Relaxed surfaces of NbTa2N (P4/nmm)

Miller indices refer to the conventional cell with roughly a = 3.2 Å, c = 11.1 Å. A slab's termination, or an adsorbate's site, needn't be the most stable one. Unless it was free, the lattice is the bulk crystal's, which may come from another functional.

A (001) slab with H added as an adsorbate (HN8Nb8Ta16), relaxed in r2SCAN with the first 16 atoms held:
33
Lattice="6.3665 0 0 0 6.3665 0 0 0 24.3085" pbc="T T F"
N 0.796 0.796 6.201
N 3.979 0.796 6.201
N 0.796 3.979 6.201
N 3.979 3.979 6.201
Nb 2.387 2.387 6.528
Nb 5.571 2.387 6.528
Nb 2.387 5.571 6.528
Nb 5.571 5.571 6.528
Ta 0.796 0.796 8.379
Ta 3.979 0.796 8.379
Ta 0.796 3.979 8.379
Ta 3.979 3.979 8.379
Ta 2.387 2.387 10.07
Ta 5.571 2.387 10.07
Ta 2.387 5.571 10.07
Ta 5.571 5.571 10.07
Ta 0.789 0.803 11.749
Ta 3.986 0.802 11.749
Ta 0.789 3.972 11.749
Ta 3.986 3.972 11.749
Ta 2.387 2.387 13.43
Ta 2.387 5.571 13.404
Ta 5.57 5.571 13.43
Ta 5.571 2.387 13.482
Nb 0.833 0.758 15.261
Nb 3.941 0.758 15.261
Nb 0.833 4.017 15.261
Nb 3.941 4.017 15.261
N 2.387 2.387 15.625
N 2.386 5.571 15.591
N 5.57 5.571 15.625
N 5.569 2.387 15.779
H 5.571 2.387 16.798

A (001) slab with H added as an adsorbate (HN8Nb8Ta16), relaxed in r2SCAN with the first 16 atoms held:
33
Lattice="6.3665 0 0 0 6.3665 0 0 0 24.3085" pbc="T T F"
N 0.796 0.796 6.201
N 3.979 0.796 6.201
N 0.796 3.979 6.201
N 3.979 3.979 6.201
Nb 2.387 2.387 6.528
Nb 5.571 2.387 6.528
Nb 2.387 5.571 6.528
Nb 5.571 5.571 6.528
Ta 0.796 0.796 8.379
Ta 3.979 0.796 8.379
Ta 0.796 3.979 8.379
Ta 3.979 3.979 8.379
Ta 2.387 2.387 10.07
Ta 5.571 2.387 10.07
Ta 2.387 5.571 10.07
Ta 5.571 5.571 10.07
Ta 0.796 0.796 11.738
Ta 3.979 0.796 11.748
Ta 0.796 3.979 11.748
Ta 3.979 3.979 11.751
Ta 2.381 2.381 13.447
Ta 5.577 2.381 13.447
Ta 2.381 5.577 13.447
Ta 5.577 5.577 13.447
Nb 3.979 0.796 15.304
Nb 0.796 3.979 15.304
Nb 3.979 3.979 15.339
Nb 0.796 0.796 15.494
N 2.407 2.407 15.611
N 5.551 2.407 15.611
N 2.407 5.551 15.611
N 5.551 5.551 15.611
H 0.796 0.796 17.282

A (001) slab with N added as an adsorbate (N9Nb8Ta16), relaxed in r2SCAN with the first 16 atoms held:
33
Lattice="6.3665 0 0 0 6.3665 0 0 0 24.3085" pbc="T T F"
N 0.796 0.796 6.201
N 3.979 0.796 6.201
N 0.796 3.979 6.201
N 3.979 3.979 6.201
Nb 2.387 2.387 6.528
Nb 5.571 2.387 6.528
Nb 2.387 5.571 6.528
Nb 5.571 5.571 6.528
Ta 0.796 0.796 8.379
Ta 3.979 0.796 8.379
Ta 0.796 3.979 8.379
Ta 3.979 3.979 8.379
Ta 2.387 2.387 10.07
Ta 5.571 2.387 10.07
Ta 2.387 5.571 10.07
Ta 5.571 5.571 10.07
Ta 0.809 0.798 11.733
Ta 3.966 0.798 11.733
Ta 0.798 3.978 11.764
Ta 3.977 3.978 11.764
Ta 2.387 2.399 13.449
Ta 5.571 2.382 13.446
Ta 2.387 5.562 13.446
Ta 5.571 5.621 13.404
Nb 0.797 0.801 15.271
Nb 3.978 0.801 15.271
Nb 0.835 4.042 15.412
Nb 3.939 4.042 15.412
N 5.571 2.412 15.597
N 5.571 5.508 15.56
N 2.387 5.775 15.61
N 2.387 2.267 15.675
N 2.387 3.35 16.576

A (001) slab with N added as an adsorbate (N9Nb8Ta16), relaxed in r2SCAN with the first 16 atoms held:
33
Lattice="6.3665 0 0 0 6.3665 0 0 0 24.3085" pbc="T T F"
N 0.796 0.796 6.201
N 3.979 0.796 6.201
N 0.796 3.979 6.201
N 3.979 3.979 6.201
Nb 2.387 2.387 6.528
Nb 5.571 2.387 6.528
Nb 2.387 5.571 6.528
Nb 5.571 5.571 6.528
Ta 0.796 0.796 8.379
Ta 3.979 0.796 8.379
Ta 0.796 3.979 8.379
Ta 3.979 3.979 8.379
Ta 2.387 2.387 10.07
Ta 5.571 2.387 10.07
Ta 2.387 5.571 10.07
Ta 5.571 5.571 10.07
Ta 0.796 0.796 11.711
Ta 3.979 3.979 11.724
Ta 3.979 0.796 11.763
Ta 0.796 3.979 11.763
Ta 2.369 2.369 13.461
Ta 5.59 2.369 13.461
Ta 2.369 5.59 13.461
Ta 5.59 5.59 13.461
Nb 3.979 0.796 15.328
Nb 0.796 3.979 15.328
Nb 3.979 3.979 15.282
N 2.402 2.402 15.564
N 5.556 2.402 15.564
N 2.402 5.556 15.564
N 5.556 5.556 15.564
Nb 0.796 0.796 16.097
N 0.796 0.796 17.774
